Relaxed surfaces of Ti12Li8IB32 (R-3m)

Miller indices refer to the conventional cell with roughly a = 6.0 Å, c = 50.6 Å. A slab's termination, or an adsorbate's site, needn't be the most stable one. Unless it was free, the lattice is the bulk crystal's, which may come from another functional.

A (11-20) slab (128 B, 4 I, 32 Li and 48 Ti atoms), relaxed in r2SCAN with the first 106 atoms held:
212
Lattice="10.4945 0 0 3.4982 17.4535 0 0 0 25.3361" pbc="T T F"
Ti 0 0 10.38
Ti 5.247 0 10.38
B 1.749 1.608 10.38
B 3.498 1.608 10.38
B 6.996 1.607 10.38
B 8.745 1.608 10.38
Ti 5.246 3.209 10.38
Ti 10.495 3.209 10.38
B 1.75 4.811 10.38
B 3.498 4.818 10.38
B 6.996 4.777 10.38
B 8.744 4.798 10.38
Li 5.285 6.246 10.38
Li 10.495 6.206 10.38
I 6.996 8.727 10.38
Li 3.498 11.247 10.38
Li 8.708 11.207 10.38
B 10.495 12.636 10.38
B 12.243 12.642 10.38
B 5.248 12.656 10.38
B 6.996 12.677 10.38
Ti 3.498 14.245 10.38
Ti 8.747 14.245 10.38
B 5.248 15.846 10.38
B 6.996 15.847 10.38
B 10.495 15.846 10.38
B 12.244 15.845 10.38
Ti 2.624 0 11.894
Ti 7.871 0 11.894
B 0.875 1.608 11.895
B 4.373 1.608 11.894
B 6.122 1.608 11.894
B 9.62 1.608 11.894
Ti 2.624 3.209 11.893
Ti 7.872 3.209 11.896
B 4.372 4.811 11.894
B 6.122 4.798 11.893
B 9.62 4.811 11.895
B 11.37 4.798 11.895
Li 2.605 6.246 11.927
Li 7.852 6.246 11.861
Li 6.141 11.207 11.861
Li 11.388 11.207 11.927
B 4.373 12.642 11.895
B 9.62 12.642 11.894
B 2.623 12.656 11.895
B 7.87 12.656 11.893
Ti 6.121 14.245 11.896
Ti 11.368 14.245 11.893
B 4.373 15.845 11.894
B 7.871 15.846 11.894
B 9.62 15.845 11.894
B 13.118 15.846 11.895
Ti 0 0 13.409
Ti 5.247 0 13.409
B 1.749 1.607 13.409
B 3.498 1.608 13.409
B 6.996 1.608 13.409
B 8.745 1.608 13.409
Ti 5.247 3.209 13.409
Ti 10.493 3.209 13.409
B 1.749 4.777 13.409
B 3.497 4.798 13.409
B 6.997 4.811 13.409
B 8.745 4.818 13.409
Li 5.247 6.206 13.409
Li 10.532 6.246 13.409
I 1.749 8.727 13.409
Li 3.46 11.207 13.409
Li 8.745 11.247 13.409
B 5.247 12.636 13.409
B 6.996 12.642 13.409
B 10.496 12.656 13.409
B 12.244 12.677 13.409
Ti 3.5 14.245 13.409
Ti 8.745 14.245 13.409
B 5.247 15.846 13.409
B 6.997 15.845 13.409
B 10.495 15.846 13.409
B 12.244 15.847 13.409
Ti 2.624 0 14.924
Ti 7.871 0 14.924
B 0.875 1.608 14.923
B 4.373 1.608 14.924
B 6.122 1.608 14.924
B 9.62 1.608 14.924
Ti 2.624 3.209 14.925
Ti 7.872 3.209 14.922
B 4.372 4.811 14.924
B 6.122 4.798 14.925
B 9.62 4.811 14.923
B 11.37 4.798 14.923
Li 2.605 6.246 14.891
Li 11.388 11.207 14.891
B 4.373 12.642 14.923
B 9.62 12.642 14.924
B 2.623 12.656 14.923
B 7.87 12.656 14.925
Ti 6.121 14.245 14.922
Ti 11.368 14.245 14.925
B 4.373 15.845 14.924
B 7.871 15.846 14.924
B 9.62 15.845 14.924
B 13.118 15.846 14.923
Li 7.852 6.246 14.957
Li 6.141 11.207 14.957
Li 5.237 6.01 7.092
Li 8.756 11.444 7.092
Li 10.539 6.083 7.161
Li 3.454 11.371 7.161
Ti 0 0 7.346
Ti 5.247 0 7.346
Ti 5.248 3.083 7.347
Ti 10.496 3.085 7.349
Ti 3.496 14.368 7.349
Ti 8.745 14.37 7.347
B 1.773 1.592 7.377
B 3.473 1.591 7.377
B 7.022 1.592 7.376
B 8.722 1.59 7.377
B 3.406 4.766 7.443
B 10.586 12.688 7.443
B 5.271 15.863 7.377
B 6.971 15.862 7.376
B 10.519 15.863 7.377
B 12.22 15.862 7.377
B 1.847 4.759 7.456
B 7.093 4.8 7.452
B 8.651 4.815 7.46
B 5.342 12.639 7.46
B 6.9 12.653 7.452
B 12.145 12.695 7.456
Ti 2.623 -0.001 8.849
Ti 7.871 0.001 8.849
B 4.386 4.794 8.823
B 6.109 4.786 8.822
B 9.637 4.797 8.823
B 11.36 4.77 8.825
B 2.633 12.684 8.825
B 4.356 12.656 8.823
B 7.884 12.667 8.822
B 9.607 12.659 8.823
B 0.872 1.593 8.856
B 4.376 1.594 8.855
B 6.12 1.595 8.856
B 9.623 1.596 8.856
Ti 2.625 3.163 8.892
Ti 7.873 3.169 8.883
Li 2.615 6.255 8.883
Li 7.847 6.288 8.932
Li 6.146 11.165 8.932
Li 11.377 11.199 8.883
Ti 6.12 14.284 8.883
Ti 11.367 14.291 8.892
B 4.37 15.857 8.856
B 7.872 15.858 8.856
B 9.617 15.859 8.855
B 13.12 15.86 8.856
I 1.749 8.727 9.24
I 6.996 8.727 16.046
B 1.751 1.596 16.448
B 3.495 1.595 16.449
B 6.999 1.594 16.448
B 8.743 1.596 16.448
Ti 5.245 3.167 16.416
Ti 10.495 3.172 16.417
Li 10.491 6.237 16.4
Li 5.297 6.289 16.411
Li 3.502 11.217 16.4
Li 8.696 11.164 16.411
Ti 3.497 14.282 16.417
Ti 8.747 14.286 16.416
B 5.25 15.858 16.448
B 6.994 15.86 16.448
B 10.497 15.858 16.449
B 12.242 15.858 16.448
Ti 0 0 16.454
Ti 5.247 0 16.455
B 1.763 4.804 16.481
B 3.486 4.808 16.481
B 7.009 4.763 16.48
B 8.731 4.785 16.481
B 10.507 12.645 16.481
B 12.229 12.649 16.481
B 5.262 12.668 16.481
B 6.984 12.691 16.48
B 6.03 4.775 17.848
B 7.963 12.678 17.848
B 0.849 1.596 17.927
B 4.398 1.593 17.927
B 6.099 1.59 17.927
B 9.644 1.591 17.925
B 4.471 4.791 17.855
B 9.712 4.798 17.851
B 11.275 4.793 17.86
B 2.718 12.66 17.86
B 4.28 12.656 17.851
B 9.522 12.662 17.855
B 4.348 15.862 17.925
B 7.894 15.863 17.927
B 9.595 15.86 17.927
B 13.143 15.858 17.927
Ti 2.623 0 17.958
Ti 7.872 0 17.958
Ti 2.624 3.084 17.957
Ti 7.87 3.086 17.956
Ti 6.122 14.368 17.956
Ti 11.369 14.369 17.957
Li 7.847 6.092 18.129
Li 6.146 11.361 18.129
Li 2.629 5.99 18.234
Li 11.363 11.464 18.234

A (01-12) slab (64 B, 2 I, 16 Li and 24 Ti atoms), relaxed in r2SCAN with the first 46 atoms held:
106
Lattice="6.059 0 0 0 17.8006 0 0 0 26.5282" pbc="T T F"
B 1.515 16.052 11.233
B 4.544 16.052 11.233
Ti 0 3.146 11.322
Ti 3.03 3.146 11.324
B 0 12.739 11.462
B 3.03 12.773 11.468
B 1.515 1.405 11.865
B 4.544 1.405 11.865
Li 0 6.085 11.911
Li 3.03 6.132 11.882
Li 1.548 11.164 12.018
Li 4.511 11.164 12.018
B 0 15.88 12.09
B 3.03 15.881 12.091
B 1.515 4.546 12.495
B 4.544 4.546 12.495
Ti 1.513 14.139 12.634
Ti 4.546 14.139 12.634
B 0 1.232 12.723
B 3.03 1.233 12.723
B 0 12.389 13.175
B 3.03 12.409 13.178
Ti 1.515 17.285 13.264
Ti 4.544 17.285 13.264
B 0 4.36 13.351
B 3.03 4.38 13.353
B 0 15.537 13.806
B 3.03 15.537 13.805
Ti 1.516 2.631 13.894
Ti 4.543 2.631 13.894
B 1.514 12.224 14.033
B 4.545 12.224 14.033
B 0 0.888 14.437
B 3.03 0.889 14.438
Li 1.482 5.605 14.51
Li 4.577 5.605 14.51
Li 0 10.638 14.646
Li 3.03 10.684 14.617
B 1.515 15.364 14.663
B 4.544 15.364 14.663
B 0 3.996 15.06
B 3.03 4.03 15.067
Ti 0 13.623 15.204
Ti 3.03 13.623 15.206
B 1.514 0.717 15.295
B 4.545 0.717 15.295
B 1.515 5.517 7.629
B 4.544 5.517 7.629
B 0 5.408 8.075
B 3.03 5.362 8.066
Ti 1.516 3.541 8.825
Ti 4.543 3.541 8.825
B 0 16.513 8.93
B 3.03 16.511 8.931
B 0 1.975 9.334
B 3.03 1.97 9.335
Li 1.564 6.739 9.427
Li 4.495 6.739 9.427
Li 0 11.921 9.377
B 1.515 16.379 9.444
B 4.544 16.379 9.444
Li 3.03 11.726 9.509
B 0 5.044 9.892
B 3.03 4.999 9.884
B 1.515 1.735 10.103
B 4.544 1.735 10.103
Ti 0 14.622 10.145
Ti 3.03 14.608 10.131
B 1.516 12.96 10.635
B 4.543 12.96 10.635
Ti 0 0.017 10.707
Ti 3.03 0.019 10.708
I 3.03 8.925 10.674
B 1.516 4.878 10.757
B 4.543 4.878 10.757
I 0 7.836 15.843
B 1.513 11.881 15.763
B 4.546 11.881 15.763
Ti 0 16.763 15.795
Ti 3.03 16.766 15.795
B 1.513 3.784 15.892
B 4.546 3.784 15.892
Ti 0 2.104 16.404
Ti 3.03 2.09 16.39
B 1.515 15.049 16.384
B 4.544 15.049 16.384
B 0 11.741 16.625
B 3.03 11.697 16.617
Li 0 5.022 17.016
B 1.514 0.423 17.074
B 4.545 0.423 17.074
Li 3.03 4.814 17.15
Li 1.468 10.013 17.102
Li 4.591 10.013 17.102
B 0 14.901 17.255
B 3.03 14.9 17.257
Ti 1.514 13.178 17.682
Ti 4.545 13.178 17.682
B 0 0.135 17.806
B 3.03 0.137 17.805
Ti 1.516 16.355 18.265
Ti 4.543 16.355 18.265
B 0 11.396 18.439
B 3.03 11.361 18.429
B 1.515 11.256 18.879
B 4.544 11.256 18.879
